Relaxed structures: Pnma YScO3(001) on F-43m BAs(110)

1 cell of YScO3(001) on 3 of BAs(110), with [100] along [1-1-2]; the film is strained by +5.0% and +2.5% in the plane and −2.8% along its normal. The learned potential PET-MAD placed the film on the substrate, for up to three pairs of terminations. DFT then relaxed up to 6 Å on each side of the interface, with the rest of the substrate held and the rest of the film rigid, and the same atoms of each slab alone.

The interface (42 As, 42 B, 42 O, 14 Sc and 14 Y atoms), relaxed in r2SCAN+rVV10:
154
Lattice="3.3803 4.7805 0 -6.7606 4.7805 0 0 0 56" pbc="T T F"
As -0.003 1.116 7.551
As -3.384 5.897 7.551
As -0.003 5.897 7.551
B -1.693 2.119 8.077
B -5.073 6.899 8.077
B -1.693 6.899 8.077
As -5.071 3.611 9.392
As -1.69 3.611 9.392
As 1.69 3.611 9.392
B -3.381 4.776 9.377
B -0.001 4.776 9.377
B -3.381 9.556 9.377
As 0.003 1.188 11.078
B -1.688 2.383 11.095
As -3.378 5.969 11.078
As 0.003 5.969 11.078
B -5.068 7.164 11.095
B -1.688 7.164 11.095
B 0 0 12.77
As -5.07 3.585 12.77
As -1.69 3.585 12.77
As 1.69 3.585 12.77
B -3.38 4.78 12.77
B 0 4.78 12.77
As 0 1.195 14.46
B -1.69 2.39 14.46
B 1.69 2.39 14.46
As -3.38 5.976 14.46
As 0 5.976 14.46
B -1.69 7.171 14.46
B 0 0 16.15
As -5.07 3.585 16.15
As -1.69 3.585 16.15
As 1.69 3.585 16.15
B -3.38 4.78 16.15
B 0 4.78 16.15
As 0 1.195 17.841
B -1.69 2.39 17.841
B 1.69 2.39 17.841
As -3.38 5.976 17.841
As 0 5.976 17.841
B -1.69 7.171 17.841
B 0 0 19.531
As -5.07 3.585 19.531
As -1.69 3.585 19.531
As 1.69 3.585 19.531
B -3.38 4.78 19.531
B 0 4.78 19.531
As 0 1.195 21.221
B -1.69 2.39 21.221
B 1.69 2.39 21.221
As -3.38 5.976 21.221
As 0 5.976 21.221
B -1.69 7.171 21.221
B 0 0 22.911
As -5.07 3.585 22.911
As -1.69 3.585 22.911
As 1.69 3.585 22.911
B -3.38 4.78 22.911
B 0 4.78 22.911
As 0 1.195 24.601
B -1.69 2.39 24.601
B 1.69 2.39 24.601
As -3.38 5.976 24.601
As 0 5.976 24.601
B -1.69 7.171 24.601
As -5.059 3.588 26.275
As -1.708 3.582 26.271
As 1.699 3.586 26.302
B -6.748 4.774 26.263
B -3.383 4.796 26.318
B -0.008 4.755 26.293
As 0.01 1.194 27.918
B -1.712 2.323 27.895
B -1.665 7.184 27.948
B 1.692 2.407 28.007
As -0.033 5.931 27.984
As -3.357 6.003 28.045
As -1.738 3.408 29.596
As -5.038 3.589 29.613
B -6.713 4.798 29.597
As 1.713 3.57 29.779
B -3.339 4.832 29.814
B -0.1 4.76 29.757
O 0.151 0.873 30.742
O -0.319 5.508 31.022
O -3.239 5.52 31.138
Y 1.701 5.848 31.846
Sc -5.153 6.387 31.861
Sc -1.555 4.121 32.011
Y -1.827 7.259 32.148
O -0.167 2.683 32.69
O -3.054 2.886 32.922
O -5.403 4.615 33.034
O -3.866 7.093 33.439
O -1.484 5.382 33.605
O 1.557 5.004 33.924
Y -3.596 4.978 34.425
Sc -3.338 8.864 34.523
Sc 0.06 6.483 34.639
Y 0.311 3.198 34.768
O -1.408 7.902 35.266
O 0.638 1.064 35.567
O -1.786 2.748 35.609
O 2.296 3.458 36.204
O -0.113 5.161 36.206
O -3.113 5.525 36.525
Y 1.985 5.572 37.061
Sc -1.618 4.053 37.21
Sc -4.998 6.443 37.209
Y -1.842 7.315 37.356
O -0.121 2.587 37.892
O -3.124 2.946 38.213
O -5.533 4.649 38.214
O -1.434 5.337 38.838
O -3.844 7.04 38.838
O 1.568 4.977 39.159
Y -3.531 4.925 39.695
Sc 0.07 6.443 39.842
Sc -3.308 8.833 39.843
Y 0.296 3.181 39.99
O -1.424 7.915 40.527
O 0.607 1.067 40.848
O -1.803 2.77 40.847
O 2.296 3.458 41.471
O -0.113 5.161 41.472
O -3.113 5.525 41.791
Y 1.985 5.572 42.327
Sc -1.618 4.053 42.476
Sc -4.998 6.443 42.475
Y -1.842 7.315 42.623
O -0.121 2.587 43.159
O -3.124 2.946 43.479
O -5.533 4.649 43.48
O -1.468 5.364 44.087
O -3.811 7.022 44.085
O 1.564 4.969 44.423
Y -3.534 4.931 44.964
Sc 0.065 6.401 45.09
Sc -3.344 8.812 45.087
Y 0.301 3.18 45.317
O -1.408 7.933 45.75
O 0.668 1.027 46.007
O -1.847 2.8 46.009
O 2.249 3.399 46.701
O -0.142 5.089 46.703
O -3.088 5.559 47.36
Y 1.963 5.525 47.606
Sc -1.719 3.824 47.719
Sc -5.173 6.269 47.718
Y -1.73 7.479 47.809
O -0.148 2.544 48.151
O -3.025 2.498 48.461
O -5.993 4.597 48.459

The strained slab of Pnma YScO3(001) alone (42 O, 14 Sc and 14 Y atoms), relaxed in r2SCAN+rVV10:
70
Lattice="3.3803 4.7805 0 -6.7606 4.7805 0 0 0 30.24" pbc="T T F"
O -0.209 5.577 6.517
O -4.018 8.269 6.518
O -3.082 5.554 6.823
Y 1.876 5.394 7.154
Sc -1.519 4.261 7.264
Sc -4.822 6.596 7.264
Y -1.819 7.34 7.351
O -0.149 2.53 7.62
O -3.089 3.003 8.249
O -5.486 4.696 8.249
O -1.392 5.278 8.973
O -3.91 7.055 8.975
O 1.551 4.937 9.21
Y -3.538 4.909 9.659
Sc 0.081 6.47 9.871
Sc -3.272 8.841 9.873
Y 0.301 3.165 10.005
O -1.421 7.902 10.53
O 0.58 1.067 10.869
O -1.77 2.73 10.868
O 2.298 3.443 11.483
O -0.111 5.146 11.484
O -3.111 5.51 11.803
Y 1.987 5.557 12.339
Sc -1.616 4.038 12.488
Sc -4.996 6.428 12.487
Y -1.84 7.3 12.635
O -0.119 2.571 13.171
O -3.122 2.931 13.491
O -5.532 4.634 13.493
O -1.433 5.322 14.117
O -3.842 7.025 14.116
O 1.57 4.962 14.437
Y -3.529 4.909 14.974
Sc 0.072 6.428 15.12
Sc -3.306 8.818 15.121
Y 0.298 3.165 15.268
O -1.422 7.9 15.805
O 0.609 1.052 16.126
O -1.801 2.755 16.125
O 2.298 3.443 16.749
O -0.111 5.146 16.75
O -3.111 5.51 17.069
Y 1.987 5.557 17.605
Sc -1.616 4.038 17.754
Sc -4.996 6.428 17.753
Y -1.84 7.3 17.901
O -0.119 2.571 18.437
O -3.122 2.931 18.758
O -5.532 4.634 18.759
O -1.466 5.349 19.365
O -3.809 7.007 19.363
O 1.566 4.954 19.702
Y -3.532 4.916 20.242
Sc 0.067 6.386 20.368
Sc -3.342 8.796 20.365
Y 0.303 3.164 20.596
O -1.406 7.918 21.029
O 0.67 1.012 21.285
O -1.845 2.785 21.288
O 2.251 3.384 21.979
O -0.14 5.074 21.981
O -3.086 5.544 22.638
Y 1.965 5.51 22.884
Sc -1.717 3.808 22.997
Sc -5.172 6.254 22.997
Y -1.728 7.464 23.087
O -0.146 2.529 23.429
O -3.023 2.483 23.739
O -5.991 4.582 23.737
